Relaxed structures from a DFT study of these cases:
- the etch reaction 1/2 Cr2O3(s) + 3 Hacac(g) → Cr(acac)3(g) + 1.5 H2O(g) of bulk Cr2O3 (R-3c)
- a top Cr atom (originally bonded to 5 O) carrying 3 acac (the surface has 3 H on its O atoms) on bare Cr2O3(01-12)
- a top Cr atom (originally bonded to 5 O) carrying 2 acac (the surface has 2 H on its O atoms) on bare Cr2O3(01-12)
- the reaction Cr* + 3 Hacac(g) → Cr vacancy holding 3 H + Cr(acac)3(g) at a top Cr atom (originally bonded to 5 O) on bare Cr2O3(01-12)
- the reaction Cr(acac)3* + 3 H* (on O) → Cr vacancy holding 3 H + Cr(acac)3(g) at a top Cr atom (originally bonded to 5 O) on bare Cr2O3(01-12)
- the reaction Cr(acac)2* + Hacac(g) → Cr(acac)3* + H* (on O) at a top Cr atom (originally bonded to 5 O) on bare Cr2O3(01-12)

They can include metastable forms and reference structures, such as a clean host or a free molecule. Learned potentials proposed many of the starting structures, and made any amorphous part.

A slab (Cr59H3O90, net moment 3 μB), relaxed in r2SCAN+rVV10 with the first 40 atoms held:
152
Lattice="11.2224 0 0 0.7753 11.764 0 0 0 30" pbc="T T F"
O 6.699 0.381 6.001
O 8.781 2.297 6
O 2.366 2.734 6.001
O 4.447 4.649 6.001
O 9.254 5.087 6.001
O 11.336 7.002 6
O 4.92 7.439 6.001
O 7.002 9.354 6
O 11.809 9.793 6
O 2.668 11.708 6
Cr 8.528 0.431 6.454
Cr 0.94 1.505 6.454
Cr 4.194 2.784 6.455
Cr 7.828 3.858 6.454
Cr 11.083 5.137 6.454
Cr 3.494 6.21 6.454
Cr 6.749 7.489 6.454
Cr 10.383 8.564 6.454
Cr 2.415 9.842 6.454
Cr 6.048 10.916 6.454
O 10.481 0.625 7.013
O 4.371 0.895 7.015
O 6.147 2.977 7.014
O 11.26 3.249 7.014
O 1.813 5.33 7.013
O 6.926 5.601 7.015
O 8.702 7.683 7.013
O 2.592 7.954 7.014
O 4.368 10.035 7.013
O 9.481 10.307 7.014
Cr 6.224 1.165 7.738
Cr 9.699 2.325 7.737
Cr 1.89 3.519 7.738
Cr 5.364 4.678 7.737
Cr 8.779 5.871 7.738
Cr 1.031 7.031 7.737
Cr 4.445 8.223 7.737
Cr 7.92 9.383 7.737
Cr 11.334 10.577 7.737
Cr 3.585 11.736 7.737
O 8.145 1.102 8.207
O 1.711 1.55 8.207
O 3.81 3.456 8.207
O 8.599 3.902 8.207
O 10.7 5.805 8.207
O 4.264 6.256 8.209
O 6.366 8.16 8.208
O 11.155 8.61 8.205
O 2.032 10.514 8.206
O 6.82 10.96 8.207
O 5.558 1.513 9.572
O 10.354 1.957 9.57
O 1.224 3.868 9.573
O 6.015 4.315 9.577
O 8.114 6.219 9.576
O 1.687 6.659 9.563
O 3.785 8.572 9.579
O 8.572 9.015 9.573
O 10.669 10.925 9.575
O 4.241 11.369 9.572
Cr 8.825 0.726 10.002
Cr 1.028 1.913 10.003
Cr 4.484 3.081 10
Cr 7.916 4.269 10.001
Cr 11.382 5.44 10.008
Cr 3.572 6.62 10.006
Cr 7.042 7.785 10.006
Cr 10.471 8.971 10.002
Cr 2.709 10.138 10.002
Cr 6.136 11.32 10.003
O 1.126 0.085 10.692
O 2.898 2.17 10.687
O 8.016 2.439 10.687
O 9.79 4.521 10.69
O 3.679 4.792 10.693
O 5.454 6.873 10.699
O 10.555 7.137 10.663
O 1.12 9.232 10.686
O 6.239 9.495 10.7
O 8.013 11.578 10.69
Cr 2.997 0.342 11.379
Cr 6.432 1.524 11.369
Cr 9.892 2.693 11.37
Cr 2.086 3.888 11.375
Cr 5.547 5.049 11.384
Cr 8.991 6.233 11.384
Cr 1.183 7.409 11.395
Cr 4.651 8.58 11.389
Cr 8.124 9.749 11.378
Cr 11.539 10.928 11.385
O 4.901 0.298 11.808
O 9.693 0.738 11.811
O 0.562 2.654 11.811
O 5.354 3.089 11.807
O 7.45 5 11.811
O 1.023 5.457 11.833
O 3.106 7.371 11.816
O 7.915 7.799 11.813
O 10.019 9.689 11.82
O 3.582 10.152 11.807
O 11.716 7.752 13.113
O 2.302 0.708 13.168
O 7.117 1.152 13.168
O 9.207 3.056 13.165
O 2.782 3.464 13.15
O 4.838 5.409 13.183
O 9.674 5.857 13.189
O 5.326 8.193 13.202
O 7.441 10.117 13.174
O 1 10.544 13.185
Cr 9.031 1.076 13.641
Cr 1.221 2.291 13.645
Cr 4.682 3.421 13.621
Cr 8.128 4.628 13.615
Cr 3.673 7.023 13.634
Cr 7.249 8.161 13.642
Cr 10.721 9.267 13.646
Cr 2.911 10.472 13.64
Cr 6.349 11.7 13.629
Cr 0.441 5.918 13.691
O 6.555 3.703 14.323
O 2.269 5.975 14.349
O 7.295 6.333 14.339
O 4.787 10.787 14.332
O 10.88 1.377 14.353
O 4.781 1.625 14.361
O 0.45 4.019 14.402
O 9.108 8.403 14.378
O 3.075 8.718 14.389
O 9.903 11.033 14.372
Cr 3.079 0.749 14.916
Cr 6.733 1.81 14.924
Cr 9.984 3.107 14.907
Cr 2.414 4.162 14.881
Cr 5.677 5.356 14.887
Cr 9.191 6.513 14.905
Cr 4.934 8.977 14.887
Cr 8.225 10.156 14.923
Cr 11.833 11.27 14.913
O 8.56 1.878 15.376
O 2.133 2.293 15.383
O 4.247 4.205 15.398
O 8.997 4.657 15.393
H 1.16 8.889 15.443
O 6.779 8.949 15.381
O 11.566 9.417 15.446
O 2.441 11.287 15.38
O 7.264 11.722 15.374
O 11.021 6.53 15.502
O 4.693 6.989 15.485
H 11.151 5.791 16.109
H 3.951 6.802 16.074

A slab (Cr59H3O90, net moment 3 μB), relaxed in r2SCAN+rVV10 with the first 40 atoms held:
152
Lattice="11.2224 0 0 0.7753 11.764 0 0 0 30" pbc="T T F"
O 6.699 0.381 6.001
O 8.781 2.297 6
O 2.366 2.734 6.001
O 4.447 4.649 6.001
O 9.254 5.087 6.001
O 11.336 7.002 6
O 4.92 7.439 6.001
O 7.002 9.354 6
O 11.809 9.793 6
O 2.668 11.708 6
Cr 8.528 0.431 6.454
Cr 0.94 1.505 6.454
Cr 4.194 2.784 6.455
Cr 7.828 3.858 6.454
Cr 11.083 5.137 6.454
Cr 3.494 6.21 6.454
Cr 6.749 7.489 6.454
Cr 10.383 8.564 6.454
Cr 2.415 9.842 6.454
Cr 6.048 10.916 6.454
O 10.481 0.625 7.013
O 4.371 0.895 7.015
O 6.147 2.977 7.014
O 11.26 3.249 7.014
O 1.813 5.33 7.013
O 6.926 5.601 7.015
O 8.702 7.683 7.013
O 2.592 7.954 7.014
O 4.368 10.035 7.013
O 9.481 10.307 7.014
Cr 6.224 1.165 7.738
Cr 9.699 2.325 7.737
Cr 1.89 3.519 7.738
Cr 5.364 4.678 7.737
Cr 8.779 5.871 7.738
Cr 1.031 7.031 7.737
Cr 4.445 8.223 7.737
Cr 7.92 9.383 7.737
Cr 11.334 10.577 7.737
Cr 3.585 11.736 7.737
O 8.145 1.102 8.208
O 1.712 1.549 8.206
O 3.811 3.456 8.206
O 8.598 3.902 8.207
O 10.699 5.805 8.205
O 4.266 6.256 8.207
O 6.368 8.161 8.21
O 11.154 8.611 8.206
O 2.032 10.514 8.206
O 6.82 10.96 8.209
O 5.561 1.51 9.575
O 10.353 1.959 9.571
O 1.226 3.866 9.572
O 6.017 4.311 9.573
O 8.111 6.221 9.575
O 1.689 6.655 9.557
O 3.783 8.572 9.575
O 8.57 9.02 9.584
O 10.669 10.926 9.576
O 4.245 11.369 9.57
Cr 8.825 0.729 10.003
Cr 1.029 1.916 10.004
Cr 4.486 3.08 10.001
Cr 7.912 4.268 10.001
Cr 11.383 5.438 10.005
Cr 3.572 6.619 10.007
Cr 7.038 7.786 10.004
Cr 10.473 8.969 10.003
Cr 2.711 10.138 9.999
Cr 6.138 11.321 10.006
O 1.129 0.086 10.69
O 2.901 2.169 10.687
O 8.015 2.439 10.69
O 9.788 4.522 10.687
O 3.68 4.789 10.69
O 5.458 6.872 10.694
O 10.555 7.137 10.661
O 1.121 9.234 10.684
O 6.243 9.496 10.705
O 8.015 11.576 10.697
Cr 3.003 0.345 11.376
Cr 6.431 1.527 11.376
Cr 9.893 2.697 11.373
Cr 2.09 3.887 11.383
Cr 5.545 5.047 11.382
Cr 8.994 6.225 11.38
Cr 1.197 7.403 11.386
Cr 4.648 8.573 11.386
Cr 8.119 9.754 11.385
Cr 11.542 10.933 11.378
O 4.904 0.295 11.82
O 9.695 0.741 11.81
O 0.562 2.652 11.807
O 5.358 3.089 11.807
O 7.449 5.002 11.812
O 1.02 5.452 11.82
O 3.113 7.359 11.811
O 7.918 7.801 11.828
O 10.017 9.693 11.824
O 3.589 10.155 11.801
O 11.72 7.746 13.098
O 2.317 0.715 13.166
O 7.115 1.15 13.175
O 9.204 3.056 13.171
O 2.781 3.471 13.162
O 4.841 5.406 13.17
O 9.666 5.851 13.179
O 5.355 8.213 13.178
O 7.441 10.099 13.22
O 1.007 10.549 13.176
Cr 9.035 1.097 13.639
Cr 1.228 2.298 13.645
Cr 4.689 3.436 13.638
Cr 8.105 4.624 13.629
Cr 7.261 8.139 13.608
Cr 10.746 9.257 13.623
Cr 2.93 10.497 13.621
Cr 6.335 11.7 13.65
Cr 0.438 5.902 13.681
Cr 3.685 6.987 13.671
O 2.247 5.964 14.316
O 3.024 8.724 14.344
O 10.885 1.364 14.351
O 4.787 1.623 14.377
O 6.546 3.714 14.356
O 0.44 4.007 14.368
O 7.311 6.354 14.365
O 9.118 8.412 14.405
O 4.786 10.773 14.368
O 9.919 11.03 14.359
Cr 3.086 0.755 14.918
Cr 6.737 1.835 14.923
Cr 9.999 3.117 14.914
Cr 2.396 4.181 14.901
Cr 5.612 5.451 14.91
Cr 9.231 6.49 14.905
Cr 4.817 8.874 14.879
Cr 8.308 10.211 14.912
Cr 11.855 11.271 14.909
H 1.358 8.987 15.28
O 8.566 1.881 15.376
O 2.126 2.291 15.384
O 4.227 4.215 15.379
O 9.003 4.653 15.379
O 4.698 7.029 15.404
O 11.675 9.348 15.406
O 2.442 11.289 15.375
O 7.304 11.717 15.382
O 11.038 6.518 15.5
O 6.763 8.938 15.48
H 11.372 7.419 15.648
H 6.916 8.263 16.151

A slab (Cr59H3O90, net moment 3 μB), relaxed in r2SCAN+rVV10 with the first 40 atoms held:
152
Lattice="11.2224 0 0 0.7753 11.764 0 0 0 30" pbc="T T F"
O 6.699 0.381 6.001
O 8.781 2.297 6
O 2.366 2.734 6.001
O 4.447 4.649 6.001
O 9.254 5.087 6.001
O 11.336 7.002 6
O 4.92 7.439 6.001
O 7.002 9.354 6
O 11.809 9.793 6
O 2.668 11.708 6
Cr 8.528 0.431 6.454
Cr 0.94 1.505 6.454
Cr 4.194 2.784 6.455
Cr 7.828 3.858 6.454
Cr 11.083 5.137 6.454
Cr 3.494 6.21 6.454
Cr 6.749 7.489 6.454
Cr 10.383 8.564 6.454
Cr 2.415 9.842 6.454
Cr 6.048 10.916 6.454
O 10.481 0.625 7.013
O 4.371 0.895 7.015
O 6.147 2.977 7.014
O 11.26 3.249 7.014
O 1.813 5.33 7.013
O 6.926 5.601 7.015
O 8.702 7.683 7.013
O 2.592 7.954 7.014
O 4.368 10.035 7.013
O 9.481 10.307 7.014
Cr 6.224 1.165 7.738
Cr 9.699 2.325 7.737
Cr 1.89 3.519 7.738
Cr 5.364 4.678 7.737
Cr 8.779 5.871 7.738
Cr 1.031 7.031 7.737
Cr 4.445 8.223 7.737
Cr 7.92 9.383 7.737
Cr 11.334 10.577 7.737
Cr 3.585 11.736 7.737
O 8.145 1.102 8.207
O 1.711 1.55 8.207
O 3.81 3.456 8.206
O 8.601 3.902 8.206
O 10.7 5.807 8.209
O 4.266 6.255 8.205
O 6.367 8.161 8.207
O 11.154 8.61 8.209
O 2.031 10.515 8.205
O 6.821 10.96 8.207
O 5.559 1.511 9.573
O 10.351 1.958 9.572
O 1.223 3.872 9.575
O 6.02 4.31 9.57
O 8.119 6.218 9.577
O 1.683 6.661 9.568
O 3.779 8.574 9.573
O 8.578 9.016 9.575
O 10.67 10.923 9.58
O 4.241 11.372 9.571
Cr 8.821 0.727 10.003
Cr 1.027 1.919 10.003
Cr 4.487 3.08 10
Cr 7.918 4.267 10
Cr 11.38 5.44 10.013
Cr 3.575 6.618 10.001
Cr 7.045 7.784 10.002
Cr 10.475 8.969 10.009
Cr 2.708 10.142 10
Cr 6.138 11.321 10.004
O 1.124 0.089 10.693
O 2.899 2.173 10.687
O 8.013 2.437 10.689
O 9.791 4.521 10.694
O 3.681 4.79 10.69
O 5.458 6.873 10.689
O 10.565 7.145 10.694
O 1.125 9.234 10.695
O 6.242 9.494 10.695
O 8.013 11.575 10.693
Cr 3.001 0.349 11.372
Cr 6.427 1.523 11.377
Cr 9.889 2.695 11.376
Cr 2.09 3.889 11.385
Cr 5.554 5.043 11.373
Cr 8.992 6.229 11.391
Cr 1.208 7.404 11.394
Cr 4.648 8.579 11.379
Cr 8.119 9.748 11.381
Cr 11.536 10.936 11.385
O 4.896 0.294 11.812
O 9.686 0.738 11.811
O 0.561 2.656 11.808
O 5.358 3.088 11.804
O 7.453 4.999 11.804
O 1.021 5.46 11.831
O 3.123 7.344 11.803
O 7.916 7.797 11.811
O 10.022 9.689 11.837
O 3.58 10.158 11.802
O 2.318 0.717 13.174
O 7.094 1.143 13.179
O 9.194 3.054 13.168
O 2.78 3.471 13.166
O 4.872 5.388 13.172
O 9.676 5.875 13.194
O 0.613 7.803 13.185
O 5.322 8.2 13.173
O 7.423 10.112 13.174
O 0.98 10.577 13.202
Cr 9.011 1.087 13.64
Cr 1.22 2.306 13.646
Cr 4.692 3.423 13.642
Cr 8.102 4.625 13.625
Cr 3.75 6.929 13.641
Cr 7.243 8.148 13.629
Cr 2.908 10.542 13.613
Cr 6.315 11.684 13.649
Cr 0.442 5.902 13.696
Cr 10.708 9.293 13.651
H 1.961 8.317 13.952
O 2.87 8.669 14.242
O 10.869 1.385 14.342
O 2.268 5.96 14.309
O 7.296 6.331 14.334
O 4.764 1.615 14.378
O 6.546 3.703 14.356
O 0.433 4.013 14.37
O 9.108 8.413 14.387
O 4.747 10.749 14.367
O 9.874 11.029 14.371
Cr 3.076 0.748 14.938
Cr 6.719 1.82 14.93
Cr 9.977 3.126 14.914
Cr 2.399 4.176 14.906
Cr 5.629 5.44 14.929
Cr 9.185 6.506 14.918
Cr 4.942 8.857 14.921
Cr 8.192 10.159 14.923
Cr 11.791 11.315 14.924
O 8.552 1.876 15.374
O 2.119 2.288 15.387
O 4.23 4.203 15.38
O 8.98 4.656 15.379
O 4.683 7.012 15.373
O 6.749 8.922 15.371
O 2.404 11.284 15.369
O 7.241 11.714 15.383
O 11.013 6.516 15.501
O 11.549 9.434 15.515
H 1.233 9.112 15.626
H 11.324 7.417 15.676

A slab (Cr59H3O90, net moment 3 μB), relaxed in r2SCAN+rVV10 with the first 40 atoms held:
152
Lattice="11.2224 0 0 0.7753 11.764 0 0 0 30" pbc="T T F"
O 6.699 0.381 6.001
O 8.781 2.297 6
O 2.366 2.734 6.001
O 4.447 4.649 6.001
O 9.254 5.087 6.001
O 11.336 7.002 6
O 4.92 7.439 6.001
O 7.002 9.354 6
O 11.809 9.793 6
O 2.668 11.708 6
Cr 8.528 0.431 6.454
Cr 0.94 1.505 6.454
Cr 4.194 2.784 6.455
Cr 7.828 3.858 6.454
Cr 11.083 5.137 6.454
Cr 3.494 6.21 6.454
Cr 6.749 7.489 6.454
Cr 10.383 8.564 6.454
Cr 2.415 9.842 6.454
Cr 6.048 10.916 6.454
O 10.481 0.625 7.013
O 4.371 0.895 7.015
O 6.147 2.977 7.014
O 11.26 3.249 7.014
O 1.813 5.33 7.013
O 6.926 5.601 7.015
O 8.702 7.683 7.013
O 2.592 7.954 7.014
O 4.368 10.035 7.013
O 9.481 10.307 7.014
Cr 6.224 1.165 7.738
Cr 9.699 2.325 7.737
Cr 1.89 3.519 7.738
Cr 5.364 4.678 7.737
Cr 8.779 5.871 7.738
Cr 1.031 7.031 7.737
Cr 4.445 8.223 7.737
Cr 7.92 9.383 7.737
Cr 11.334 10.577 7.737
Cr 3.585 11.736 7.737
O 8.145 1.102 8.207
O 1.712 1.55 8.207
O 3.81 3.457 8.207
O 8.599 3.902 8.207
O 10.7 5.805 8.207
O 4.265 6.256 8.209
O 6.366 8.16 8.209
O 11.155 8.61 8.205
O 2.032 10.514 8.206
O 6.821 10.96 8.207
O 5.56 1.515 9.573
O 10.354 1.958 9.572
O 1.224 3.868 9.573
O 6.015 4.316 9.578
O 8.114 6.221 9.575
O 1.689 6.656 9.56
O 3.786 8.573 9.58
O 8.574 9.016 9.574
O 10.669 10.927 9.576
O 4.243 11.371 9.572
Cr 8.825 0.729 10.003
Cr 1.028 1.915 10.003
Cr 4.485 3.083 10
Cr 7.916 4.27 10.001
Cr 11.381 5.439 10.008
Cr 3.573 6.621 10.005
Cr 7.044 7.787 10.006
Cr 10.473 8.972 10.001
Cr 2.711 10.139 10
Cr 6.138 11.323 10.003
O 1.129 0.086 10.691
O 2.899 2.173 10.687
O 8.016 2.441 10.689
O 9.789 4.522 10.692
O 3.678 4.794 10.693
O 5.456 6.875 10.7
O 10.555 7.139 10.661
O 1.122 9.234 10.684
O 6.241 9.497 10.7
O 8.014 11.58 10.692
Cr 3.001 0.346 11.376
Cr 6.433 1.528 11.372
Cr 9.892 2.694 11.374
Cr 2.084 3.89 11.378
Cr 5.546 5.051 11.384
Cr 8.992 6.234 11.385
Cr 1.186 7.407 11.388
Cr 4.654 8.581 11.389
Cr 8.123 9.751 11.379
Cr 11.541 10.933 11.381
O 4.903 0.3 11.809
O 9.694 0.739 11.814
O 0.562 2.653 11.808
O 5.353 3.091 11.808
O 7.449 5.002 11.807
O 1.02 5.457 11.831
O 3.108 7.373 11.815
O 7.917 7.801 11.816
O 10.019 9.695 11.821
O 3.587 10.155 11.804
O 11.718 7.75 13.101
O 2.31 0.714 13.167
O 7.121 1.154 13.171
O 9.21 3.05 13.173
O 2.775 3.475 13.158
O 4.835 5.415 13.183
O 9.667 5.86 13.19
O 5.327 8.195 13.205
O 7.444 10.117 13.177
O 1.005 10.55 13.18
Cr 1.218 2.294 13.644
Cr 4.675 3.426 13.624
Cr 8.123 4.625 13.614
Cr 3.67 7.024 13.633
Cr 7.254 8.158 13.646
Cr 10.731 9.267 13.63
Cr 2.922 10.488 13.631
Cr 6.352 11.704 13.63
Cr 9.036 1.073 13.651
Cr 0.431 5.915 13.697
O 6.548 3.704 14.325
O 2.261 5.988 14.348
O 7.292 6.33 14.342
O 4.79 10.79 14.332
O 10.884 1.363 14.361
O 4.782 1.629 14.361
O 0.443 4.013 14.378
O 9.12 8.407 14.392
O 3.065 8.729 14.389
O 9.916 11.019 14.39
Cr 3.082 0.761 14.916
Cr 6.736 1.814 14.927
Cr 9.99 3.115 14.919
Cr 2.39 4.176 14.891
Cr 5.671 5.358 14.889
Cr 9.193 6.506 14.916
Cr 4.933 8.98 14.889
Cr 8.223 10.157 14.925
Cr 11.841 11.264 14.914
H 1.365 8.986 15.261
O 8.562 1.876 15.381
O 2.127 2.297 15.381
O 4.234 4.213 15.395
O 8.986 4.65 15.377
O 6.776 8.95 15.383
O 11.682 9.339 15.407
O 2.446 11.292 15.376
O 7.265 11.724 15.375
O 11.014 6.539 15.5
O 4.687 6.994 15.484
H 11.326 7.451 15.642
H 3.95 6.802 16.078

A slab (Cr59H3O90, net moment 3 μB), relaxed in r2SCAN+rVV10 with the first 40 atoms held:
152
Lattice="11.2224 0 0 0.7753 11.764 0 0 0 30" pbc="T T F"
O 6.699 0.381 6.001
O 8.781 2.297 6
O 2.366 2.734 6.001
O 4.447 4.649 6.001
O 9.254 5.087 6.001
O 11.336 7.002 6
O 4.92 7.439 6.001
O 7.002 9.354 6
O 11.809 9.793 6
O 2.668 11.708 6
Cr 8.528 0.431 6.454
Cr 0.94 1.505 6.454
Cr 4.194 2.784 6.455
Cr 7.828 3.858 6.454
Cr 11.083 5.137 6.454
Cr 3.494 6.21 6.454
Cr 6.749 7.489 6.454
Cr 10.383 8.564 6.454
Cr 2.415 9.842 6.454
Cr 6.048 10.916 6.454
O 10.481 0.625 7.013
O 4.371 0.895 7.015
O 6.147 2.977 7.014
O 11.26 3.249 7.014
O 1.813 5.33 7.013
O 6.926 5.601 7.015
O 8.702 7.683 7.013
O 2.592 7.954 7.014
O 4.368 10.035 7.013
O 9.481 10.307 7.014
Cr 6.224 1.165 7.738
Cr 9.699 2.325 7.737
Cr 1.89 3.519 7.738
Cr 5.364 4.678 7.737
Cr 8.779 5.871 7.738
Cr 1.031 7.031 7.737
Cr 4.445 8.223 7.737
Cr 7.92 9.383 7.737
Cr 11.334 10.577 7.737
Cr 3.585 11.736 7.737
O 8.145 1.102 8.207
O 1.711 1.55 8.207
O 3.81 3.457 8.207
O 8.599 3.902 8.207
O 10.7 5.805 8.207
O 4.264 6.256 8.209
O 6.366 8.16 8.208
O 11.155 8.61 8.205
O 2.032 10.514 8.206
O 6.82 10.96 8.207
O 5.558 1.513 9.572
O 10.354 1.957 9.57
O 1.223 3.868 9.573
O 6.015 4.315 9.577
O 8.114 6.219 9.576
O 1.687 6.659 9.563
O 3.785 8.572 9.58
O 8.572 9.015 9.573
O 10.669 10.925 9.575
O 4.241 11.369 9.572
Cr 8.825 0.726 10.002
Cr 1.028 1.913 10.003
Cr 4.484 3.081 10
Cr 7.916 4.269 10.001
Cr 11.382 5.44 10.008
Cr 3.572 6.62 10.006
Cr 7.042 7.785 10.006
Cr 10.471 8.971 10.002
Cr 2.709 10.138 10.002
Cr 6.136 11.32 10.003
O 1.126 0.085 10.692
O 2.898 2.17 10.687
O 8.016 2.439 10.687
O 9.79 4.521 10.69
O 3.679 4.792 10.693
O 5.454 6.873 10.699
O 10.555 7.137 10.663
O 1.12 9.232 10.686
O 6.239 9.495 10.7
O 8.013 11.578 10.69
Cr 2.997 0.342 11.379
Cr 6.432 1.524 11.369
Cr 9.892 2.693 11.37
Cr 2.086 3.888 11.375
Cr 5.547 5.049 11.384
Cr 8.991 6.233 11.384
Cr 1.183 7.409 11.395
Cr 4.651 8.58 11.389
Cr 8.124 9.749 11.378
Cr 11.539 10.928 11.385
O 4.901 0.298 11.808
O 9.693 0.738 11.811
O 0.562 2.654 11.811
O 5.354 3.089 11.807
O 7.45 5 11.811
O 1.023 5.457 11.833
O 3.106 7.371 11.816
O 7.915 7.799 11.813
O 10.019 9.689 11.82
O 3.582 10.152 11.807
O 11.716 7.752 13.113
O 2.302 0.708 13.168
O 7.117 1.152 13.168
O 9.207 3.056 13.165
O 2.782 3.464 13.15
O 4.838 5.409 13.183
O 9.674 5.857 13.189
O 5.326 8.193 13.202
O 7.441 10.117 13.174
O 1 10.544 13.185
Cr 9.031 1.076 13.641
Cr 1.221 2.291 13.645
Cr 4.682 3.421 13.621
Cr 8.128 4.628 13.615
Cr 3.673 7.023 13.634
Cr 7.249 8.161 13.642
Cr 10.721 9.267 13.646
Cr 2.911 10.472 13.64
Cr 6.349 11.7 13.629
Cr 0.441 5.918 13.691
O 6.555 3.703 14.323
O 2.269 5.975 14.349
O 7.295 6.333 14.339
O 4.787 10.787 14.332
O 10.88 1.377 14.353
O 4.781 1.625 14.361
O 0.45 4.019 14.402
O 9.108 8.403 14.378
O 3.075 8.718 14.389
O 9.903 11.033 14.372
Cr 3.079 0.749 14.916
Cr 6.733 1.81 14.924
Cr 9.984 3.107 14.907
Cr 2.414 4.162 14.881
Cr 5.677 5.356 14.887
Cr 9.191 6.513 14.905
Cr 4.934 8.977 14.887
Cr 8.225 10.156 14.923
Cr 11.833 11.27 14.913
O 8.56 1.878 15.376
O 2.133 2.293 15.383
O 4.247 4.205 15.398
O 8.997 4.657 15.393
H 1.16 8.889 15.443
O 6.779 8.948 15.381
O 11.566 9.417 15.446
O 2.441 11.287 15.38
O 7.264 11.722 15.374
O 11.021 6.53 15.502
O 4.693 6.989 15.485
H 11.151 5.791 16.109
H 3.951 6.802 16.074

A slab (Cr59H3O90, net moment 3 μB), relaxed in r2SCAN+rVV10 with the first 40 atoms held:
152
Lattice="11.2224 0 0 0.7753 11.764 0 0 0 30" pbc="T T F"
O 6.699 0.381 6.001
O 8.781 2.297 6
O 2.366 2.734 6.001
O 4.447 4.649 6.001
O 9.254 5.087 6.001
O 11.336 7.002 6
O 4.92 7.439 6.001
O 7.002 9.354 6
O 11.809 9.793 6
O 2.668 11.708 6
Cr 8.528 0.431 6.454
Cr 0.94 1.505 6.454
Cr 4.194 2.784 6.455
Cr 7.828 3.858 6.454
Cr 11.083 5.137 6.454
Cr 3.494 6.21 6.454
Cr 6.749 7.489 6.454
Cr 10.383 8.564 6.454
Cr 2.415 9.842 6.454
Cr 6.048 10.916 6.454
O 10.481 0.625 7.013
O 4.371 0.895 7.015
O 6.147 2.977 7.014
O 11.26 3.249 7.014
O 1.813 5.33 7.013
O 6.926 5.601 7.015
O 8.702 7.683 7.013
O 2.592 7.954 7.014
O 4.368 10.035 7.013
O 9.481 10.307 7.014
Cr 6.224 1.165 7.738
Cr 9.699 2.325 7.737
Cr 1.89 3.519 7.738
Cr 5.364 4.678 7.737
Cr 8.779 5.871 7.738
Cr 1.031 7.031 7.737
Cr 4.445 8.223 7.737
Cr 7.92 9.383 7.737
Cr 11.334 10.577 7.737
Cr 3.585 11.736 7.737
O 8.146 1.101 8.208
O 1.711 1.549 8.208
O 3.81 3.456 8.206
O 8.599 3.901 8.206
O 10.7 5.805 8.206
O 4.264 6.256 8.208
O 6.366 8.162 8.207
O 11.157 8.611 8.205
O 2.033 10.514 8.209
O 6.821 10.96 8.207
O 5.56 1.515 9.573
O 10.356 1.958 9.572
O 1.226 3.865 9.576
O 6.015 4.317 9.575
O 8.114 6.219 9.574
O 1.688 6.655 9.558
O 3.78 8.578 9.575
O 8.578 9.016 9.571
O 10.674 10.925 9.581
O 4.24 11.373 9.58
Cr 8.826 0.728 10.002
Cr 1.03 1.918 10.005
Cr 4.488 3.088 10.001
Cr 7.914 4.27 10
Cr 11.38 5.437 10.007
Cr 3.569 6.624 10.009
Cr 7.045 7.786 10.002
Cr 10.475 8.966 10
Cr 2.706 10.139 9.998
Cr 6.14 11.322 10.002
O 1.13 0.088 10.697
O 2.902 2.173 10.69
O 8.018 2.438 10.689
O 9.789 4.518 10.692
O 3.677 4.794 10.693
O 5.455 6.879 10.692
O 10.556 7.136 10.663
O 1.126 9.234 10.687
O 6.243 9.498 10.697
O 8.015 11.579 10.691
Cr 3.002 0.356 11.376
Cr 6.432 1.53 11.371
Cr 9.893 2.695 11.374
Cr 2.088 3.892 11.387
Cr 5.544 5.058 11.386
Cr 8.992 6.23 11.386
Cr 1.197 7.4 11.388
Cr 4.653 8.57 11.386
Cr 8.122 9.747 11.375
Cr 11.544 10.929 11.382
O 4.901 0.298 11.81
O 9.697 0.735 11.814
O 0.564 2.65 11.818
O 5.36 3.097 11.803
O 7.447 5.001 11.804
O 1.016 5.451 11.825
O 3.111 7.371 11.815
O 7.917 7.799 11.808
O 10.024 9.688 11.819
O 3.59 10.164 11.819
O 11.721 7.739 13.102
O 2.315 0.701 13.191
O 7.121 1.146 13.166
O 9.202 3.044 13.171
O 2.771 3.474 13.172
O 4.837 5.424 13.176
O 9.66 5.853 13.189
O 5.338 8.213 13.173
O 7.446 10.114 13.175
O 1.03 10.541 13.19
Cr 9.03 1.085 13.639
Cr 1.225 2.302 13.65
Cr 4.693 3.469 13.628
Cr 8.099 4.624 13.621
Cr 7.246 8.147 13.637
Cr 10.728 9.238 13.612
Cr 2.961 10.464 13.587
Cr 6.356 11.683 13.63
Cr 0.425 5.899 13.692
Cr 3.68 7.02 13.697
O 4.799 1.639 14.322
O 6.542 3.709 14.349
O 2.239 5.97 14.329
O 7.298 6.329 14.33
O 10.884 1.35 14.37
O 0.437 3.994 14.383
O 9.127 8.406 14.38
O 3.051 8.773 14.396
O 4.774 10.785 14.359
O 9.905 11.012 14.358
Cr 3.198 0.785 14.87
Cr 6.745 1.827 14.917
Cr 9.979 3.123 14.916
Cr 2.395 4.198 14.909
Cr 5.619 5.465 14.921
Cr 9.187 6.504 14.913
Cr 4.949 8.869 14.918
Cr 8.206 10.137 14.931
Cr 11.745 11.239 14.886
H 1.354 8.982 15.265
O 8.565 1.868 15.379
O 2.162 2.267 15.398
O 4.223 4.219 15.377
O 8.982 4.647 15.377
O 4.69 7.023 15.391
O 6.804 8.918 15.388
O 11.67 9.343 15.402
O 7.259 11.72 15.37
O 11.009 6.51 15.498
O 2.356 11.488 15.645
H 11.35 7.403 15.666
H 1.396 0.617 16.014
